Relaxed structures from a DFT study of an extra H atom in amorphous Ti35Al15N50

They can include metastable forms, forms that only their symmetry keeps from distorting, and reference structures, such as a clean host or a free molecule. Many lattices were held, and may come from another functional. Learned potentials proposed many of the starting structures, and made any amorphous part.

A cell of the glass with one added H atom (18 Al, 1 H, 60 N and 42 Ti atoms), relaxed in r2SCAN:
121
Lattice="10.8072 0.0812 0.0306 0.0777 10.971 -0.2084 0.0383 -0.2111 11.323" pbc="T T T"
N 9.191 7.586 -0.107
Ti 9.815 4.015 -0.022
N 1.021 4.143 -0.011
Ti 5.786 5.032 0.02
Al 3.464 6.928 -0.018
N 5.04 0.447 0.057
N 7.901 4.732 0.244
N 0.766 0.964 0.453
Ti 9.348 1.365 0.764
N 5.297 7.122 0.788
N 7.326 1.91 0.91
Ti 5.443 2.33 0.963
N 3.148 9.757 0.951
Al 2.351 4.777 1.122
Ti 9.265 9.485 1.136
N 0.406 9.141 1.407
Al 1.556 10.649 1.408
Ti 4.618 10.712 1.528
Ti 9.174 6.575 1.748
N 9.756 2.977 1.861
N 5.597 4.224 1.886
Ti 6.347 8.371 1.94
Ti 7.723 3.694 1.974
N 2.913 6.277 2.214
Ti 1.362 7.586 2.233
N 9.142 0.195 2.382
N 4.281 1.598 2.442
N 8.31 8.257 2.432
Ti 4.875 5.992 2.501
N 1.952 3.763 2.677
N 0.088 6.311 2.852
Ti 10.509 4.33 2.959
N 5.948 10.085 2.957
Al 2.518 2.069 3.109
N 8.543 5.327 3.292
N 1.484 0.522 3.37
Ti 7.971 10.165 3.39
Ti 4.911 3.344 3.534
Ti 9.411 1.766 3.629
N 5.919 7.284 3.587
Al 2.584 5.113 3.843
Ti 7.818 7.178 4.11
N 1.398 8.286 4.05
Ti 0.416 10.171 4.076
Ti 5.101 0.676 4.289
N 4.38 5.069 4.296
N 10.279 3.32 4.572
N 3.519 2.231 4.734
Ti 5.59 8.945 4.747
Al 7.008 2.332 4.76
Al 0.424 6.834 4.792
N 3.986 10.215 4.899
N 9.562 0.185 5.015
N 7.675 9.054 5.003
Ti 8.428 4.518 5.105
H 4.211 7.732 5.156
Ti 2.51 0.608 5.331
N 1.624 5.396 5.433
Al 5.343 6.19 5.392
Ti 2.636 8.885 5.446
N 7.202 6.068 5.825
Al 0.388 4.004 5.962
N 1.148 10.242 5.962
Ti 8.003 10.888 5.962
N 6.018 1.112 6.096
N 10.04 7.586 6.108
Ti 4.374 2.502 6.483
Ti 10.598 1.052 6.737
N 9.638 4.81 6.727
Ti 7.868 7.994 6.707
Ti 4.794 10.749 6.767
N 5.835 8.862 6.928
Al 2.899 5.38 7.089
N 4.691 6.115 7.139
N 3.093 1.046 7.18
Ti 10.463 9.242 7.202
N 8.798 1.593 7.297
N 0.606 2.699 7.273
N 2.79 8.393 7.293
Ti 6.944 2.056 7.688
N 8.518 9.72 7.697
N 3.484 3.728 7.764
Ti 6.708 5.476 7.842
Ti 10.188 6.304 7.835
Al 4.49 7.826 7.825
Ti 2.204 10.359 7.843
Al 2.206 2.386 8.1
Ti 9.497 3.425 8.303
N 1.56 5.831 8.326
N 8.281 6.848 8.342
Ti 6.602 9.923 8.441
N 0.172 0.085 8.456
N 7.531 3.786 8.507
N 4.312 10.384 8.735
N 10.708 8.129 8.835
Ti 1.935 7.705 8.874
Ti 8.956 0.515 9.05
N 6.923 0.879 9.405
Ti 8.795 8.59 9.446
N 10.063 5.004 9.536
Ti 4.864 1.128 9.687
Al 3.857 3.707 9.662
N 6.335 5.946 9.696
N 2.846 2.094 9.835
N 4.03 7.801 9.773
N 1.795 9.508 9.837
Al 1.062 5.274 10.025
Ti 8.391 5.887 10.145
Al 0.476 10.742 10.061
N 9.515 2.253 10.154
N 6.879 8.988 10.153
Ti 7.469 2.671 10.344
N 5.444 3.043 10.433
Al 5.787 7.546 10.384
Al 3.59 9.604 10.365
N 9.471 10.273 10.626
Ti 0.295 8.125 10.837
N 3.645 4.891 11.047
Al 1.555 2.205 11.066
N 1.597 6.784 11.081
Ti 7.068 -0.097 11.178

A cell of the glass with one added H atom (18 Al, 1 H, 60 N and 42 Ti atoms), relaxed in r2SCAN:
121
Lattice="10.8072 0.0812 0.0306 0.0777 10.971 -0.2084 0.0383 -0.2111 11.323" pbc="T T T"
Ti 5.777 5.043 -0.061
N 9.207 7.611 -0.073
N 4.935 0.432 0.008
Ti 9.891 3.971 -0.001
N 1.053 4.129 0.035
Al 3.472 6.948 -0.04
N 7.941 4.732 0.278
N 0.852 1.029 0.506
Ti 9.332 1.341 0.782
H 3.163 2.853 0.847
N 5.303 7.075 0.752
N 7.267 1.897 0.916
Ti 5.338 2.324 0.918
N 3.191 9.693 1.008
Al 2.492 4.575 1.137
Ti 9.278 9.441 1.164
Al 1.611 10.643 1.413
Ti 4.662 10.672 1.538
N 0.402 9.185 1.577
Ti 9.118 6.534 1.748
N 5.559 4.209 1.84
N 9.716 2.955 1.877
Ti 7.672 3.653 1.931
Ti 6.26 8.331 1.968
N 2.904 6.153 2.219
Ti 1.362 7.525 2.205
N 9.041 0.199 2.367
N 8.236 8.219 2.418
N 4.352 1.529 2.501
Ti 4.825 5.946 2.503
N 1.818 3.727 2.783
Ti 10.549 4.291 2.937
N 10.842 6.394 2.872
N 5.942 10.048 3.023
Al 2.529 2.05 3.093
N 8.448 5.326 3.261
N 1.528 0.489 3.385
Ti 7.948 10.117 3.38
Ti 4.947 3.278 3.505
Ti 9.346 1.728 3.64
N 5.722 7.292 3.71
Al 2.527 5.046 3.886
Ti 0.464 10.096 3.981
Ti 7.72 7.144 4.076
N 1.451 8.212 4.07
Ti 5.087 0.634 4.306
N 4.337 4.937 4.293
N 10.123 3.369 4.585
N 3.537 2.184 4.711
Al 6.994 2.28 4.791
Al 0.368 6.826 4.762
Ti 5.653 8.972 4.817
N 9.63 0.16 4.979
Ti 8.355 4.463 5.005
N 7.732 9.019 4.997
N 3.997 10.117 4.973
Ti 2.558 0.543 5.326
Al 5.285 6.121 5.33
N 1.452 5.356 5.418
Ti 2.615 8.799 5.533
N 7.117 6.066 5.847
N 1.156 10.257 5.908
Al 0.198 4.028 5.976
Ti 8.103 10.864 5.96
N 6.055 1.08 6.085
N 10.067 7.563 6.159
Ti 4.4 2.57 6.416
N 4.042 6.711 6.508
Ti 10.624 1.046 6.728
Ti 7.95 8.006 6.709
N 9.419 4.811 6.826
Ti 4.827 10.809 6.777
N 5.837 8.896 6.937
Al 2.701 5.502 6.951
N 3.111 1.127 7.127
Ti 10.532 9.257 7.227
N 8.841 1.534 7.302
N 0.568 2.744 7.252
N 2.573 8.633 7.443
N 3.507 3.9 7.63
Ti 6.968 1.982 7.703
Ti 7.431 5.348 7.696
N 8.563 9.717 7.703
Al 4.352 8.005 7.777
Ti 10.282 6.339 7.887
Al 2.219 2.514 7.986
Ti 2.253 10.503 7.956
Ti 9.553 3.353 8.4
N 1.521 5.891 8.37
N 8.401 6.902 8.391
Ti 6.654 9.922 8.433
N 0.215 0.098 8.471
N 7.608 3.628 8.594
N 4.317 10.402 8.701
N 10.741 8.175 8.87
Ti 1.905 7.76 9.027
Ti 8.994 0.466 9.061
N 6.934 0.851 9.431
Al 3.891 3.778 9.536
Ti 8.83 8.581 9.466
Ti 4.824 1.178 9.642
N 10.104 4.977 9.597
N 6.447 5.879 9.62
N 2.853 2.147 9.672
N 4.067 7.828 9.736
N 1.858 9.62 9.915
Al 1.122 5.297 10.121
N 6.889 8.983 10.146
N 9.524 2.202 10.192
Ti 8.453 5.891 10.218
Al 0.457 -0.104 10.313
Al 5.835 7.476 10.298
Ti 7.473 2.622 10.359
N 5.441 3.06 10.368
Al 3.681 9.652 10.404
N 9.579 10.246 10.659
N 3.634 4.941 10.93
Ti 0.287 8.264 10.893
N 1.612 6.876 11.128
Ti 6.979 -0.111 11.195
Al 1.854 2.225 11.188

A cell of the glass with one added H atom (18 Al, 1 H, 60 N and 42 Ti atoms), relaxed in r2SCAN:
121
Lattice="10.8903 0.0109 0.2212 0.0112 11.0029 0.2859 0.2182 0.2898 10.8402" pbc="T T T"
N 2.999 0.084 0.458
Ti 1.287 7.563 0.64
Ti 5.218 2.303 0.658
Ti 7.184 6.922 0.717
Ti 4.453 9.89 0.651
N 4.553 4.49 0.818
N 0.215 9.335 0.891
N 0.104 6.202 0.989
H 7.786 5.224 1.196
Ti 4.386 6.63 1.2
N 1.806 3.816 1.34
N 6.921 8.908 1.251
Ti 10.272 0.125 1.358
Ti 7.462 0.596 1.649
N 6.896 2.606 1.732
Ti 0.076 2.809 1.704
Ti 8.906 8.863 1.71
N 4.162 8.5 2.04
N 9.296 1.665 2.123
Ti 9.438 5.337 2.098
Al 2.582 0.722 2.191
N 3.996 1.931 2.257
Ti 6.369 4.59 2.271
Ti 3.545 3.884 2.458
Ti 1.259 5.429 2.509
N 5.986 6.638 2.574
Al 5.903 8.732 2.809
N 0.889 1.184 2.983
N 9.159 7.354 2.965
N 1.417 7.456 3.03
N 8.752 10.317 3.029
Ti 8.367 2.919 3.254
Ti 5.67 2.172 3.366
N 10.609 4.181 3.402
Al 2.887 8.523 3.377
N 6.067 10.889 3.384
Ti 9.831 0.584 3.848
Ti 7.488 6.742 3.835
N 2.9 10.354 3.847
N 5.083 4.036 3.877
N 8.065 4.862 3.939
N 2.66 5.008 3.893
Al 10.662 7.945 4.037
Ti 4.646 6.003 4.118
Al 4.534 11.022 4.439
N 6.811 8.517 4.519
Al 7.458 10.216 4.459
N 7.194 2.227 4.74
Ti 0.424 2.664 4.655
N 10.758 9.65 4.789
Al 1.331 10.772 4.818
Al 9.807 5 4.901
N 3.504 7.611 4.971
Ti 1.897 6.316 5.095
Ti 6.599 4.135 5.25
Ti 3.432 3.85 5.448
N 10.651 6.594 5.402
N 6.059 6.081 5.686
N 10.634 0.952 5.816
N 1.992 2.525 5.875
Ti 5.944 1.404 6.04
Ti 8.771 2.149 6.045
N 8.152 10.842 6.079
N 10.213 3.765 6.218
Al 6.624 7.821 6.21
Ti 3.505 9.108 6.328
N 4.764 10.685 6.287
Al 9.895 10.124 6.353
Ti 3.405 1.228 6.65
N 4.837 2.965 6.606
N 2.041 10.512 6.609
N 2.65 5.278 6.784
Ti 4.199 6.514 6.779
N 7.699 3.837 6.981
Al 9.993 6.981 7.081
Ti 0.958 1.115 7.237
Ti 1.079 4.057 7.15
N 8.068 7.152 7.273
N 5.239 8.306 7.337
Al 7.87 0.255 7.655
Ti 6.951 5.539 7.661
N 2.711 7.873 7.663
N 10.134 8.814 7.669
N 6.017 0.882 8.001
Ti 1.16 9.19 7.973
Al 5.571 10.006 8.068
Ti 3.967 3.97 8.191
Ti 9.402 4.003 8.187
N 10.692 5.707 8.342
Ti 6.821 2.679 8.448
N 5.047 5.607 8.44
N 2.765 1.305 8.518
N 10.975 2.774 8.538
Al 8.434 8.352 8.633
Ti 1.85 6.44 8.674
N 7.327 9.75 8.846
N 0.38 10.809 8.921
N 2.237 4.396 9.283
Ti 4.452 7.762 9.255
Ti 4.555 1.1 9.391
Ti 9.881 1.334 9.492
N 8.425 2.58 9.535
N 7.678 5.052 9.472
N 0.754 7.878 9.547
N 5.151 3.058 9.555
N 4.494 9.756 9.633
Ti 1.782 0.433 10.008
Al 0.793 3.434 9.959
Al 5.864 5.183 10.112
Ti 10.445 9.392 10.236
Ti 10.25 6.376 10.314
N 8.967 7.927 10.414
N 3.074 6.893 10.464
N 5.849 7.145 10.493
Al 7.335 10.349 10.603
N 0.63 1.744 10.791
Al 2.953 5.03 10.884
N 6.069 0.648 10.956
Ti 8.31 3.893 11.009
N 10.236 4.322 11.143
N 9.036 10.967 11.117

A cell of the glass with one added H atom (18 Al, 1 H, 60 N and 42 Ti atoms), relaxed in r2SCAN:
121
Lattice="10.9604 0.0214 -0.0928 0.0251 11.1713 -0.1283 -0.0965 -0.1298 11.0848" pbc="T T T"
Al 9.008 9.357 0.007
Ti 7.588 6.944 0.23
Ti 4.218 11.057 0.24
N 3.277 3.583 0.266
Ti 6.959 0.458 0.543
Al 10.347 4.811 0.488
N 10.848 9.258 0.522
N 10.883 1.2 0.58
Ti 1.974 1.863 0.667
N 6.041 4.086 0.688
N 5.719 9.803 0.656
N 9.177 6.147 1.146
Ti 4.759 7.87 1.077
N 2.503 0.055 1.272
Ti 1.875 9.31 1.333
N 8.528 10.625 1.381
N 5.192 1.263 1.512
N 7.919 2.051 1.486
N 3.995 5.955 1.533
Al 9.767 2.357 1.605
Ti 10.547 10.947 1.676
N 0.993 7.31 1.786
Ti 7.141 9.203 1.847
N 10.437 3.959 2.198
Ti 3.236 4.087 2.198
N 6.426 7.373 2.151
Ti 10.027 7.644 2.191
Ti 6.271 2.855 2.303
N 1.949 2.488 2.546
N 3.529 8.621 2.533
Ti 2.587 6.809 2.586
Ti 5.775 5.589 2.704
Al 9.087 5.121 2.765
Al 2.273 0.714 3.076
Ti 8.062 0.703 3.141
N 7.398 4.447 3.107
Al 5.267 0.426 3.245
N 9.903 1.201 3.236
N 1.061 10.38 3.17
N 4.647 3.808 3.435
Al 0.856 3.659 3.5
N 6.323 10.068 3.476
N 9.238 8.873 3.642
N 2.071 5.141 3.661
N 10.092 6.319 3.805
Ti 5.144 8.33 3.907
N 6.479 1.734 4.071
Ti 2.389 9.107 4.11
N 3.733 0.767 4.231
N 4.961 6.352 4.403
Al 10.73 9.838 4.411
Al 7.746 9.479 4.595
Ti 0.919 6.54 4.839
Ti 7.385 3.652 4.91
Al 3.505 5.281 4.915
Al 10.215 1.601 5.033
Ti 4.751 2.689 4.988
N 0.461 3.063 5.24
N 0.883 8.453 5.198
Ti 9.018 7.156 5.296
N 8.324 11.04 5.288
N 6.858 8.144 5.537
N 3.866 9.255 5.451
N 8.102 5.438 5.55
N 8.789 2.564 5.799
Ti 6.372 6.269 5.836
Al 3.735 -0.007 5.91
N 10.874 0.02 5.862
Ti 6.884 1.03 5.914
Ti 9.789 4.457 6.074
N 3.527 3.815 6.227
N 2.628 6.42 6.178
N 10.708 6.22 6.406
N 6.26 2.94 6.511
Ti 1.804 2.798 6.583
N 5.394 0.063 6.711
Al 3.047 8.115 6.67
N 9.282 8.681 6.699
Ti 5.692 9.233 6.835
N 2.447 0.88 7.024
Ti 9.374 10.738 6.954
Ti 0.128 8.02 7.122
Al 1.149 10.768 7.168
Al 2.697 5.149 7.429
N 6.066 5.626 7.635
Ti 8.203 2.651 7.712
N 1.819 9.081 7.736
Ti 5.112 3.733 7.837
N 1.209 4.157 7.875
N 9.143 4.409 7.938
N 4.429 8.152 8.031
N 6.924 9.741 8.281
N 9.401 1.251 8.373
Ti 10.671 5.55 8.429
Ti 8.633 8.35 8.558
Ti 5.512 0.493 8.707
Al 7.625 5.297 8.736
Al 4.915 6.539 8.726
N 4.301 2.238 8.856
Ti 2.845 1.031 9.031
N 3.636 5.188 9.028
N 10.66 7.531 8.971
H 1.113 -0.081 9.103
Al 3.113 9.017 9.091
Ti 7.976 0.019 9.255
N 9.455 9.926 9.339
N 4.046 10.572 9.367
Ti 0.382 9.402 9.489
N 1.378 2.202 9.82
Ti 2.009 4.069 9.823
N 6.722 1.617 9.913
Ti 10.456 1.881 9.898
Ti 5.92 8.992 9.893
N 5.51 6.954 10.438
N 0.627 5.234 10.479
N 2.153 8.437 10.536
N 9.451 3.264 10.704
Ti 4.806 2.319 10.848
Ti 7.501 3.076 10.878
Ti 0.621 7.223 10.851
Ti 4.576 5.077 10.973
